Relaxed structures from a DFT study of the gas-phase reaction Si(CH3)3(N(CH3)2) + cyclo[NHSiH2NHSiH2] → Si(CH3)3(NHSiH2NHSiH2N(CH3)2); second reactant: a molecular model of a silazane ring of two Si, surface modeled: silicon nitride

They can include metastable forms and fragments. Learned potentials proposed many of the starting structures.

A free molecule (5 C, 21 H, 3 N and 3 Si atoms, singlet), relaxed in ωB97X-D3(BJ):
32
pbc="F F F"
C -2.443 -0.851 -1.075
H -3.404 -0.871 -1.625
H -1.899 -1.777 -1.314
H -2.676 -0.864 0.005
N -1.64 0.308 -1.415
C -2.311 1.571 -1.166
H -3.247 1.67 -1.752
H -2.572 1.674 -0.097
H -1.65 2.41 -1.429
Si -0.371 0.216 -2.57
H 0.125 -1.183 -2.48
H -0.779 0.475 -3.985
N 0.805 1.416 -2.209
H 1.114 2.008 -2.966
Si 1.48 1.687 -0.641
H 2.669 2.557 -0.869
H 0.538 2.393 0.261
N 1.897 0.216 0.128
H 2.636 -0.299 -0.336
Si 1.171 -0.638 1.459
C 0.685 -2.353 0.888
H -0.06 -2.3 0.08
H 0.256 -2.941 1.715
H 1.558 -2.906 0.504
C -0.334 0.291 2.051
H -0.073 1.269 2.482
H -0.846 -0.298 2.829
H -1.039 0.457 1.222
C 2.406 -0.808 2.855
H 2.711 0.182 3.232
H 3.314 -1.334 2.52
H 1.979 -1.378 3.697
